Relaxed structures from a DFT study of an adatom of Ti on free-standing monolayer GeS (puckered)

They can include metastable forms and reference structures, such as a clean host or a free molecule. Learned potentials proposed many of the starting structures, and made any amorphous part.

A slab (Ge50S50Ti, net moment 2 μB), relaxed in rev-vdW-DF2:
101
Lattice="18.3517 0 0 0 21.881 0 0 0 19" pbc="T T F"
Ge 7.304 13.124 7.536
Ge 11.009 13.119 7.549
Ge 7.268 8.726 7.623
Ge 10.967 8.801 7.608
Ge 0.014 13.11 7.582
Ge 3.652 13.113 7.554
Ge 14.703 13.11 7.572
Ge 0.03 17.522 7.648
Ge 3.702 17.503 7.586
Ge 7.359 17.478 7.563
Ge 11.005 17.479 7.596
Ge 3.619 8.649 7.666
Ge 0.015 8.696 7.693
Ge 14.701 8.766 7.665
Ge 14.704 17.525 7.673
Ge 3.725 0.049 7.787
Ge 7.393 0.047 7.759
Ge 11.058 0.035 7.821
Ge 7.355 4.37 7.8
Ge 14.708 4.385 7.833
Ge 10.99 4.457 7.794
S 1.831 11.473 7.835
S 5.47 11.474 7.793
S 9.162 11.494 7.777
S 12.857 11.48 7.807
S 16.533 11.472 7.839
S 5.528 15.837 7.77
S 9.17 15.81 7.766
S 1.843 15.876 7.827
S 12.881 15.874 7.836
S 16.544 15.885 7.845
Ge 0.055 -0.001 7.875
Ge 3.616 4.342 7.875
S 9.138 7.147 7.902
S 12.819 7.184 7.91
S 1.901 20.233 7.918
S 16.559 20.191 7.923
S 5.548 20.283 7.931
S 9.218 20.272 7.944
S 1.794 7.013 8.021
S 5.465 7.045 7.96
S 16.524 7.114 8.017
S 12.832 20.15 7.962
Ge 14.667 21.798 7.973
S 5.51 2.738 8.074
S 9.215 2.762 8.079
Ge 18.199 4.247 8.074
S 1.769 2.688 8.233
S 12.841 2.86 8.196
S 16.318 2.683 8.556
S 0.019 13.668 9.94
S 3.678 13.683 9.913
S 7.326 13.65 9.893
S 11.012 13.662 9.911
S 14.694 13.664 9.932
S 3.741 17.966 9.944
S 7.368 17.983 9.936
S 0.01 9.347 10.026
S 3.658 9.321 9.989
S 7.307 9.358 9.958
S 10.976 9.387 9.958
S 14.673 9.369 10.007
S 10.958 17.905 9.962
S 0.039 18.019 10.048
S 7.399 0.51 10.133
S 7.344 4.983 10.136
S 10.977 5.108 10.125
S 14.601 5.171 10.142
Ge 5.517 15.315 10.138
Ge 9.161 15.296 10.133
S 14.732 18.007 10.078
S 3.767 0.506 10.178
S 11.09 0.538 10.175
S 3.659 4.928 10.211
Ge 1.849 10.976 10.21
Ge 5.475 10.984 10.168
Ge 9.133 11.016 10.152
Ge 12.826 11.013 10.181
Ge 16.528 10.994 10.214
Ge 1.859 15.302 10.183
Ge 12.845 15.285 10.183
Ge 16.536 15.293 10.195
Ge 16.564 19.543 10.213
S 0.285 0.275 10.278
S 18.307 5 10.342
Ge 5.494 6.59 10.344
Ge 9.119 6.704 10.289
Ge 12.773 6.808 10.294
Ge 5.553 19.607 10.256
Ge 9.193 19.611 10.267
Ge 12.773 19.58 10.304
Ge 1.933 19.662 10.271
Ge 9.258 2.128 10.427
Ge 5.591 2.155 10.418
Ge 1.827 6.601 10.413
Ge 16.498 6.721 10.406
S 14.557 21.848 10.416
Ge 1.937 2.111 10.555
Ge 12.736 2.584 10.554
Ge 15.39 2.24 10.771
Ti 16.651 -0.002 11.464

A slab (Ge50S50Ti, charge -1, net moment 3 μB), relaxed in rev-vdW-DF2:
101
Lattice="18.3517 0 0 0 21.881 0 0 0 19" pbc="T T F"
Ge 0.013 13.117 7.536
Ge 3.653 13.115 7.515
Ge 7.309 13.128 7.509
Ge 11.012 13.124 7.513
Ge 14.703 13.119 7.531
Ge 7.361 17.477 7.533
Ge 3.618 8.637 7.63
Ge 0.005 8.681 7.648
Ge 7.271 8.711 7.592
Ge 14.704 8.747 7.62
Ge 10.974 8.778 7.577
Ge 0.025 17.52 7.58
Ge 3.694 17.504 7.552
Ge 11.017 17.495 7.565
Ge 14.712 17.535 7.611
Ge 3.705 0.018 7.736
Ge 7.393 0.028 7.734
S 9.165 11.493 7.739
S 5.53 15.836 7.73
S 9.177 15.815 7.73
Ge 0.021 21.837 7.736
Ge 11.086 0.015 7.798
Ge 3.593 4.302 7.844
Ge 7.357 4.333 7.784
Ge 14.721 4.314 7.79
Ge 11.013 4.405 7.773
S 1.83 11.475 7.791
S 5.475 11.473 7.753
S 12.858 11.484 7.767
S 16.531 11.478 7.792
S 1.848 15.87 7.786
S 12.881 15.882 7.8
S 16.542 15.879 7.796
S 16.564 20.154 7.832
Ge 14.711 21.776 7.81
S 5.466 7.032 7.924
S 9.139 7.128 7.87
S 12.823 7.168 7.876
S 12.847 20.143 7.936
S 1.892 20.207 7.853
S 5.548 20.265 7.891
S 9.221 20.263 7.912
Ge 18.186 4.196 7.999
S 1.792 7.01 7.978
S 16.519 7.098 7.97
S 5.5 2.712 8.051
S 9.222 2.733 8.073
S 1.758 2.65 8.192
S 12.852 2.805 8.183
S 16.335 2.645 8.49
S 3.656 9.32 9.948
S 7.309 9.353 9.921
S 10.981 9.38 9.92
S 0.018 13.672 9.892
S 3.678 13.682 9.869
S 7.33 13.655 9.86
S 11.018 13.667 9.87
S 14.695 13.67 9.888
S 10.973 17.915 9.929
S 3.73 17.964 9.908
S 7.368 17.973 9.902
S 0.005 9.347 9.978
S 14.676 9.367 9.96
S 0.045 17.993 9.978
S 14.734 17.992 10.018
S 3.739 0.459 10.133
S 7.391 0.489 10.11
S 7.341 4.966 10.112
S 10.984 5.087 10.096
S 14.605 5.135 10.108
Ge 5.475 10.981 10.123
Ge 9.139 11.01 10.109
Ge 12.832 11.007 10.14
Ge 1.855 15.308 10.143
Ge 5.513 15.319 10.095
Ge 9.171 15.306 10.093
Ge 12.852 15.299 10.148
S 0.21 0.24 10.172
S 11.1 0.492 10.162
S 3.647 4.912 10.174
Ge 1.843 10.974 10.164
Ge 16.525 10.994 10.166
Ge 16.537 15.306 10.15
Ge 16.569 19.532 10.169
Ge 5.543 19.592 10.217
Ge 9.204 19.599 10.234
Ge 1.891 19.668 10.225
S 18.301 4.971 10.28
Ge 5.482 6.569 10.306
Ge 9.128 6.681 10.255
Ge 12.789 6.773 10.264
Ge 12.817 19.599 10.3
S 14.628 21.813 10.295
Ge 5.558 2.112 10.39
Ge 9.273 2.086 10.418
Ge 1.808 6.574 10.369
Ge 16.496 6.677 10.365
Ge 1.866 2.027 10.517
Ge 12.76 2.535 10.553
Ge 15.405 2.158 10.772
Ti 16.655 21.815 11.491

A slab (Ge50S50Ti, charge -2), relaxed in rev-vdW-DF2:
101
Lattice="18.3517 0 0 0 21.881 0 0 0 19" pbc="T T F"
S 1.771 20.515 7.072
Ge 18.002 21.46 7.427
S 16.552 2.967 8.548
Ge 14.642 4.462 8.506
Ge 11.018 8.688 8.517
Ge 14.632 8.714 8.501
Ge 18.341 8.813 8.54
Ge 7.381 13.079 8.469
Ge 11.02 13.226 8.467
Ge 14.663 13.202 8.466
Ge 10.988 17.513 8.491
Ge 14.872 21.539 8.517
Ge 0.194 4.493 8.636
Ge 3.745 8.847 8.599
Ge 7.463 8.795 8.559
Ge 3.721 13.096 8.584
Ge 18.349 13.145 8.581
S 12.801 15.826 8.604
Ge 14.759 17.527 8.593
Ge 7.272 17.556 8.567
Ge 11.075 21.804 8.616
S 12.874 2.669 8.743
Ge 10.922 4.182 8.656
Ge 3.794 4.421 8.72
S 5.56 11.407 8.73
S 1.865 11.469 8.745
S 9.225 11.483 8.661
S 16.483 11.5 8.692
S 12.836 11.559 8.651
S 16.622 15.817 8.714
S 9.082 15.908 8.71
S 12.826 7.04 8.79
S 9.216 7.053 8.824
S 16.512 7.127 8.751
S 1.857 7.219 8.816
S 5.609 7.226 8.83
S 5.508 15.825 8.783
Ge 0.134 17.417 8.786
Ge 3.606 17.391 8.845
S 16.702 19.784 8.805
S 12.923 20.089 8.77
S 9.119 20.3 8.755
Ge 7.18 4.187 8.941
S 1.896 15.6 8.866
S 5.041 20.179 8.888
Ge 7.186 0.12 8.953
S 9.047 2.527 9.031
S 2.004 2.911 9.14
Ge 2.758 20.769 9.097
S 0.031 0.577 9.619
S 5.319 2.71 9.559
Ge 16.809 2.02 10.733
S 14.879 0.437 10.774
S 14.634 9.334 10.822
S 11.062 9.358 10.831
S 7.397 13.582 10.819
S 10.992 13.723 10.807
S 14.636 13.72 10.806
S 10.984 17.979 10.833
S 14.717 4.884 10.886
S 7.469 9.364 10.902
S 18.308 9.374 10.886
S 18.312 13.541 10.949
S 14.693 17.793 10.928
S 7.272 18.142 10.913
S 11.149 0.393 10.972
S 11.036 4.806 10.972
S 0.008 5.078 10.977
S 3.757 5.34 10.999
S 3.709 9.358 10.95
Ge 9.275 11.044 11.033
Ge 12.848 11.018 11.009
Ge 16.448 11.01 11.043
S 3.773 13.524 10.959
Ge 12.871 15.506 10.976
Ge 13.014 2.047 11.07
Ge 12.857 6.466 11.145
Ge 16.483 6.624 11.118
Ge 1.829 10.998 11.101
Ge 5.602 10.986 11.101
Ge 5.575 15.207 11.125
Ge 9.182 15.309 11.053
Ge 16.487 15.308 11.075
Ge 12.959 19.446 11.135
Ge 9.142 19.778 11.107
Ge 17.569 20.05 11.057
Ti 1.597 21.544 11.127
S 7.388 5.05 11.162
Ge 9.284 6.57 11.194
Ge 1.801 6.818 11.187
Ge 5.636 6.86 11.21
Ge 1.853 15.136 11.202
S 0.086 17.62 11.188
Ge 5.349 19.65 11.228
S 7.378 0.248 11.266
S 3.729 17.643 11.254
Ge 9.169 1.872 11.371
Ge 1.878 19.148 11.364
Ge 2.1 2.379 11.562
S 3.632 0.44 11.833
Ge 4.679 2.746 11.928
